Relaxed structures: I4/mmm ZrH2(112) on Fm-3m Cu(100)

3 cells of ZrH2(112) on 8 of Cu(100), with [1-10] along [011]; the film is strained by +1.8% and +1.1% in the plane and −1.6% along its normal. The learned potential PET-MAD placed the film on the substrate, for up to three pairs of terminations. DFT then relaxed up to 6 Å on each side of the interface, with the rest of the substrate held and the rest of the film rigid, and the same atoms of each slab alone.

The interface (56 Cu, 42 H and 21 Zr atoms), relaxed in r2SCAN+rVV10:
119
Lattice="5.0479 0 0 0 10.0957 0 0 0 35.84" pbc="T T F"
Cu 0 2.523 6.652
Cu 2.524 2.523 6.652
Cu 0 5.047 6.652
Cu 2.524 5.047 6.652
Cu 0 7.571 6.652
Cu 2.524 7.571 6.652
Cu 0 10.095 6.652
Cu 2.524 10.095 6.652
Cu 1.261 1.261 8.37
Cu 3.785 1.261 8.37
Cu 1.261 3.784 8.37
Cu 3.785 3.784 8.37
Cu 1.261 6.308 8.37
Cu 3.785 6.308 8.37
Cu 1.261 8.832 8.37
Cu 3.785 8.832 8.37
Cu 0.001 0.001 10.148
Cu 2.525 0.001 10.148
Cu 0.001 2.525 10.148
Cu 2.525 2.525 10.148
Cu 0.001 5.049 10.148
Cu 2.525 5.049 10.148
Cu 0.001 7.573 10.148
Cu 2.525 7.573 10.148
Cu 1.262 1.262 11.902
Cu 3.786 1.262 11.902
Cu 1.262 3.786 11.902
Cu 3.786 3.786 11.902
Cu 1.262 6.31 11.902
Cu 3.786 6.31 11.902
Cu 1.262 8.834 11.902
Cu 3.786 8.834 11.902
Cu 2.531 10.094 13.639
Cu 5.042 10.094 13.638
Cu 2.531 2.576 13.661
Cu 5.041 2.576 13.66
Cu 2.525 5.047 13.722
Cu 5.044 5.047 13.721
Cu 2.53 7.517 13.662
Cu 5.041 7.517 13.661
Cu 1.262 1.307 15.325
Cu 1.261 8.782 15.328
Cu 3.787 1.306 15.363
Cu 3.787 8.784 15.365
Cu 1.26 3.797 15.543
Cu 1.259 6.294 15.545
Cu 3.785 3.8 15.566
Cu 3.784 6.292 15.569
Cu 0.029 10.093 16.969
Cu 2.499 10.092 16.964
Cu 0.018 2.422 17.239
Cu 2.502 2.422 17.234
Cu 0.017 7.667 17.246
Cu 2.502 7.667 17.241
Cu 0.008 5.043 17.389
Cu 2.508 5.043 17.386
H 2.579 1.728 19.244
H 4.974 1.728 19.242
H 2.583 8.358 19.247
H 4.97 8.357 19.243
H 2.527 5.042 19.252
H 5.025 5.042 19.252
Zr 3.775 10.081 19.325
Zr 3.776 3.395 19.445
Zr 3.775 6.673 19.451
Zr 1.252 1.694 20.846
Zr 1.252 8.447 20.842
H 0.032 0.027 20.9
H 2.472 0.027 20.901
Zr 1.252 5.069 20.91
H 0.056 3.385 20.963
H 2.448 3.385 20.963
H 0.055 6.763 20.965
H 2.448 6.763 20.966
Zr 3.776 0.088 22.606
H 2.509 1.769 22.56
H 5.043 1.769 22.561
Zr 3.776 3.445 22.633
H 2.517 5.143 22.589
H 5.036 5.143 22.59
Zr 3.776 6.827 22.636
H 2.508 8.513 22.558
H 5.044 8.513 22.559
H 0.005 0.187 24.224
H 2.501 0.186 24.224
Zr 1.253 1.869 24.224
H 0.005 3.552 24.224
H 2.501 3.551 24.224
Zr 1.253 5.234 24.224
H 0.005 6.917 24.224
H 2.501 6.916 24.224
Zr 1.253 8.6 24.224
Zr 3.78 0.28 25.827
Zr 3.78 3.645 25.827
Zr 3.78 7.01 25.827
H 0.007 1.958 25.858
H 2.505 1.958 25.855
H 0.007 5.323 25.858
H 2.505 5.323 25.855
H 0.007 8.688 25.858
H 2.505 8.689 25.855
H 0.081 0.34 27.426
H 2.443 0.341 27.431
H 0.081 3.705 27.426
H 2.443 3.706 27.431
H 0.081 7.071 27.426
H 2.443 7.071 27.431
Zr 1.26 2.023 27.575
Zr 1.26 5.388 27.575
Zr 1.26 8.753 27.575
Zr 3.788 0.368 28.821
Zr 3.788 3.733 28.821
Zr 3.788 7.098 28.821
H 4.97 2.049 29.244
H 2.607 2.052 29.238
H 2.607 5.417 29.238
H 4.97 5.414 29.244
H 2.607 8.782 29.238
H 4.97 8.779 29.244

The strained slab of I4/mmm ZrH2(112) alone (42 H and 21 Zr atoms), relaxed in r2SCAN+rVV10:
63
Lattice="5.0479 0 0 0 10.0957 0 0 0 24" pbc="T T F"
H 2.586 1.657 7.024
H 4.955 1.657 7.024
H 2.586 5.022 7.024
H 4.955 5.022 7.024
H 2.586 8.387 7.024
H 4.955 8.387 7.024
Zr 3.771 3.331 7.355
Zr 3.771 6.696 7.355
Zr 3.771 10.062 7.355
Zr 1.246 1.694 8.629
Zr 1.246 5.06 8.629
Zr 1.246 8.425 8.629
H 0.063 0.011 8.78
H 2.429 0.011 8.779
H 0.063 3.376 8.78
H 2.429 3.376 8.779
H 0.063 6.741 8.78
H 2.43 6.741 8.779
Zr 3.77 0.071 10.39
H 0.002 1.752 10.36
H 2.491 1.752 10.36
Zr 3.77 3.436 10.39
H 0.002 5.117 10.36
H 2.491 5.117 10.36
Zr 3.77 6.801 10.39
H 0.002 8.482 10.36
H 2.491 8.482 10.36
H 2.494 0.128 12.005
H 5.046 0.128 12.004
Zr 1.246 1.811 12.004
H 2.494 3.493 12.005
H 5.046 3.494 12.004
Zr 1.246 5.176 12.004
H 2.494 6.858 12.005
H 5.046 6.859 12.004
Zr 1.246 8.541 12.004
Zr 3.772 0.221 13.607
H 2.498 1.9 13.636
H 5.047 1.899 13.638
Zr 3.772 3.587 13.607
H 2.498 5.265 13.636
H 5.047 5.265 13.638
Zr 3.772 6.952 13.607
H 2.498 8.63 13.636
H 5.047 8.63 13.638
H 0.073 0.282 15.206
H 2.436 0.283 15.212
H 0.073 3.647 15.206
H 2.436 3.648 15.212
H 0.073 7.012 15.206
H 2.436 7.013 15.212
Zr 1.253 1.965 15.355
Zr 1.253 5.33 15.355
Zr 1.253 8.695 15.355
Zr 3.781 0.309 16.601
Zr 3.781 3.675 16.601
Zr 3.781 7.04 16.601
H 2.6 1.994 17.018
H 4.962 1.991 17.024
H 2.6 5.359 17.018
H 4.962 5.356 17.024
H 2.6 8.724 17.018
H 4.962 8.721 17.024
